Relaxed structures from a DFT study of the gas-phase reaction MoOF4 + Si(NH2)4 → MoO(NH2)F3 + SiF(NH2)3; second reactant: a molecular model of an amino group, surface modeled: silicon nitride

They can include metastable forms and fragments. Learned potentials proposed many of the starting structures.

The products' complex (4 F, 8 H, 1 Mo, 4 N, 1 O and 1 Si atoms, singlet), relaxed in ωB97X-D3(BJ):
19
pbc="F F F"
Mo 1.479 1.012 -1.404
F -0.431 -2.075 0.404
F 0.47 2.616 -1.39
F 1.753 1.48 0.412
F 0.517 0.691 -2.987
O 2.952 1.394 -2.023
N -2.571 -0.999 1.402
H -3.082 -1.797 1.063
H -3.143 -0.346 1.911
Si -0.992 -0.645 0.91
N -0.733 0.322 -0.532
H -1.095 1.269 -0.446
H -1.15 -0.076 -1.369
N 1.841 -0.836 -1.097
H 1.207 -1.519 -0.703
H 2.745 -1.236 -1.314
N -0.158 0.141 2.133
H -0.262 -0.101 3.104
H 0.655 0.705 1.927

The reactants' complex (4 F, 8 H, 1 Mo, 4 N, 1 O and 1 Si atoms, singlet), relaxed in ωB97X-D3(BJ):
19
pbc="F F F"
Mo 1.208 1.495 -1.577
F 0.695 0.819 -3.222
F 1.34 1.739 0.263
F 2.36 0.052 -1.377
F -0.355 2.485 -1.517
O 2.267 2.646 -2.082
N -0.35 -0.207 -0.932
H -0.069 -1.008 -1.492
H -1.235 0.124 -1.309
Si -0.537 -0.671 0.782
N -1.217 0.734 1.472
H -1.62 0.684 2.395
H -0.788 1.632 1.306
N 0.999 -1.322 1.134
H 1.834 -0.895 0.761
H 1.171 -1.763 2.024
N -1.649 -1.912 1.14
H -2.64 -1.748 1.2
H -1.415 -2.884 1.031
